Relaxed structures: Pmmn Cu3Sn(100) on Fm-3m Li3Sb(111)

3 cells of Cu3Sn(100) on 4 of Li3Sb(111), with [001] along [1-10]; the film is strained by −2.4% and −3.0% in the plane and +3.2% along its normal. The learned potential PET-MAD placed the film on the substrate, for up to three pairs of terminations. DFT then relaxed up to 6 Å on each side of the interface, with the rest of the substrate held and the rest of the film rigid, and the same atoms of each slab alone.

The interface (54 Cu, 72 Li, 24 Sb and 18 Sn atoms), relaxed in r2SCAN+rVV10:
168
Lattice="-2.3072 3.9962 0 -13.8431 -7.9923 0 0 0 48" pbc="T T F"
Li -9.243 -0.013 6.523
Li -2.321 3.983 6.523
Li -13.699 -2.586 6.948
Li -6.778 1.411 6.948
Li -9.403 -2.771 7.056
Li -2.482 1.225 7.056
Sb -13.917 -5.374 7.675
Sb -6.995 -1.378 7.675
Sb -11.485 -1.308 7.935
Sb -4.563 2.688 7.935
Li -11.575 -4.027 8.559
Li -4.654 -0.03 8.559
Li -16.14 -3.992 8.961
Li -9.218 0.005 8.961
Li -9.323 -2.723 9.762
Li -13.735 -2.619 9.814
Li -2.402 1.273 9.762
Li -6.813 1.377 9.814
Li -13.855 -5.342 10.624
Li -6.934 -1.346 10.624
Li -11.513 -1.322 10.723
Li -4.592 2.674 10.723
Sb -11.536 -3.996 11.63
Sb -6.922 -3.996 11.63
Sb -4.614 0 11.63
Sb 0 0 11.63
Li -11.536 -6.66 12.572
Li -9.229 -2.664 12.572
Li -4.614 -2.664 12.572
Li -2.307 1.332 12.572
Li -13.843 -5.328 13.514
Li -9.229 -5.328 13.514
Li -6.921 -1.332 13.514
Li -2.307 -1.332 13.514
Li -11.536 -3.996 14.456
Li -6.922 -3.996 14.456
Li -4.614 0 14.456
Li 0 0 14.456
Sb -11.536 -6.66 15.398
Sb -9.229 -2.664 15.398
Sb -4.614 -2.664 15.398
Sb -2.307 1.332 15.398
Li -13.843 -5.328 16.34
Li -9.229 -5.328 16.34
Li -6.921 -1.332 16.34
Li -2.307 -1.332 16.34
Li -11.536 -3.996 17.282
Li -6.922 -3.996 17.282
Li -4.614 0 17.282
Li 0 0 17.282
Li -11.536 -6.66 18.224
Li -9.229 -2.664 18.224
Li -4.614 -2.664 18.224
Li -2.307 1.332 18.224
Sb -13.843 -5.328 19.166
Sb -9.229 -5.328 19.166
Sb -6.921 -1.332 19.166
Sb -2.307 -1.332 19.166
Li -11.536 -3.996 20.107
Li -6.922 -3.996 20.107
Li -4.614 0 20.107
Li 0 0 20.107
Li -11.536 -6.66 21.049
Li -9.229 -2.664 21.049
Li -4.614 -2.664 21.049
Li -2.307 1.332 21.049
Li -13.843 -5.328 21.991
Li -9.229 -5.328 21.991
Li -6.921 -1.332 21.991
Li -2.307 -1.332 21.991
Sb -11.572 -4.016 22.823
Sb -6.891 -3.977 22.892
Sb -4.618 0 22.851
Sb -0.001 0.002 22.992
Li -4.574 -2.638 23.769
Li -2.343 1.314 23.822
Li -11.449 -6.608 23.863
Li -9.323 -2.716 23.861
Li -6.951 -1.354 24.741
Li -13.926 -5.374 24.839
Li -2.198 -1.268 25.016
Li -11.588 -4.024 25.514
Li -4.606 0.005 25.529
Li -9.16 0.038 25.611
Li -13.795 -7.963 25.954
Li -9.218 -5.319 25.972
Sb -4.555 -2.627 26.576
Sb -11.505 -6.635 26.747
Sb -9.175 -2.633 26.706
Sb -2.344 1.311 26.67
Li -6.937 -1.351 27.7
Li -13.933 -5.365 27.808
Li -4.269 2.859 27.874
Li -11.377 -3.857 28.041
Li -4.501 0.041 28.026
Li -9.779 -0.326 28.128
Cu -11.646 -6.641 29.451
Cu -2.495 1.244 29.546
Cu -9.198 -2.631 29.627
Sn -4.703 -2.698 29.651
Sn -2.378 3.944 30.102
Sn -11.608 -1.399 30.17
Cu -13.879 -5.413 30.342
Cu -6.967 -1.326 30.32
Cu -2.521 -1.252 30.34
Cu -11.594 -4.117 30.422
Cu -7.037 -3.839 30.449
Cu -4.779 -0.09 30.42
Sn -13.203 -3.99 32.423
Sn -8.556 -1.429 32.372
Cu -1.566 0.004 32.436
Sn -3.882 1.311 32.368
Cu -13.219 -6.695 32.491
Cu -10.833 -5.327 32.523
Cu -8.604 -4.078 32.485
Cu -10.842 -2.754 32.507
Cu -6.192 -2.666 32.508
Cu -3.943 -1.367 32.501
Cu -1.592 2.594 32.456
Cu -6.197 -0.118 32.55
Cu -9.279 -2.719 34.636
Cu -2.393 1.255 34.621
Cu -11.679 -6.608 34.653
Cu -13.912 -5.384 34.689
Cu -11.624 -4.061 34.693
Cu -7.048 -3.953 34.69
Sn -4.693 -2.704 34.699
Cu -7.02 -1.393 34.697
Cu -2.441 -1.292 34.687
Cu -4.668 -0.035 34.692
Sn -2.394 3.933 34.733
Sn -11.604 -1.383 34.752
Cu -13.176 -6.678 36.913
Cu -10.862 -5.343 36.912
Sn -13.166 -4.022 36.89
Cu -8.561 -4.014 36.913
Cu -10.796 -2.801 36.928
Cu -6.247 -2.679 36.912
Sn -8.552 -1.358 36.89
Cu -3.947 -1.35 36.913
Cu -6.181 -0.137 36.928
Cu -1.633 -0.014 36.912
Sn -3.937 1.306 36.89
Cu -1.567 2.527 36.928
Cu -11.641 -6.663 39.105
Cu -13.875 -5.351 39.113
Sn -9.31 -5.369 39.092
Cu -11.66 -4.072 39.114
Cu -7.026 -3.999 39.105
Cu -9.26 -2.687 39.113
Sn -4.696 -2.705 39.092
Cu -7.046 -1.408 39.114
Cu -2.412 -1.335 39.105
Cu -4.646 -0.023 39.113
Sn -0.082 -0.041 39.092
Cu -2.432 1.256 39.114
Cu -13.156 -6.684 41.23
Cu -10.862 -5.36 41.231
Cu -8.542 -4.02 41.23
Cu -10.809 -2.773 41.23
Cu -6.248 -2.696 41.231
Cu -3.928 -1.356 41.23
Cu -6.195 -0.109 41.23
Cu -1.634 -0.032 41.231
Cu -1.581 2.555 41.23
Sn -13.16 -4.033 41.573
Sn -8.545 -1.369 41.573
Sn -3.931 1.295 41.573

The strained slab of Pmmn Cu3Sn(100) alone (54 Cu and 18 Sn atoms), relaxed in r2SCAN+rVV10:
72
Lattice="-2.3072 3.9962 0 -13.8431 -7.9923 0 0 0 25.6" pbc="T T F"
Sn -9.323 -5.359 6.976
Sn -4.709 -2.695 6.976
Sn -0.095 -0.031 6.976
Cu -11.674 -6.616 7.324
Cu -13.937 -5.374 7.314
Cu -11.618 -4.035 7.314
Cu -7.06 -3.952 7.324
Cu -9.323 -2.71 7.314
Cu -7.004 -1.371 7.314
Cu -2.445 -1.288 7.324
Cu -4.708 -0.046 7.314
Cu -2.389 1.293 7.314
Cu -13.22 -6.723 9.452
Cu -10.809 -5.331 9.452
Cu -8.606 -4.059 9.452
Sn -13.162 -4.039 9.455
Cu -10.836 -2.74 9.464
Cu -6.195 -2.667 9.452
Sn -8.548 -1.375 9.455
Cu -3.992 -1.395 9.452
Cu -6.222 -0.076 9.464
Cu -1.58 -0.002 9.452
Sn -3.934 1.289 9.455
Cu -1.607 2.588 9.464
Cu -11.686 -6.597 11.662
Cu -13.921 -5.386 11.669
Sn -9.314 -5.377 11.706
Cu -11.617 -4.056 11.669
Cu -7.072 -3.933 11.662
Cu -9.306 -2.722 11.669
Sn -4.7 -2.713 11.706
Cu -7.003 -1.392 11.669
Cu -2.457 -1.269 11.662
Cu -4.692 -0.058 11.669
Sn -0.085 -0.049 11.706
Cu -2.388 1.272 11.669
Cu -13.187 -6.67 13.896
Cu -10.873 -5.334 13.895
Sn -13.177 -4.014 13.873
Cu -8.573 -4.006 13.896
Cu -10.807 -2.793 13.911
Cu -6.259 -2.67 13.895
Sn -8.563 -1.35 13.873
Cu -3.958 -1.342 13.896
Cu -6.193 -0.129 13.911
Cu -1.644 -0.006 13.895
Sn -3.949 1.314 13.873
Cu -1.579 2.535 13.911
Cu -11.652 -6.655 16.088
Sn -9.322 -5.361 16.075
Cu -13.886 -5.343 16.096
Cu -11.672 -4.064 16.097
Cu -7.038 -3.991 16.088
Cu -9.272 -2.679 16.096
Sn -4.708 -2.697 16.075
Cu -7.057 -1.4 16.097
Cu -2.423 -1.327 16.088
Cu -4.657 -0.015 16.096
Sn -0.093 -0.033 16.075
Cu -2.443 1.264 16.097
Cu -13.168 -6.676 18.213
Cu -10.874 -5.352 18.214
Cu -8.554 -4.011 18.213
Cu -10.821 -2.765 18.213
Cu -6.259 -2.688 18.214
Cu -3.939 -1.347 18.213
Cu -6.206 -0.101 18.213
Cu -1.645 -0.023 18.214
Cu -1.592 2.563 18.213
Sn -13.171 -4.025 18.556
Sn -8.557 -1.361 18.556
Sn -3.942 1.303 18.556
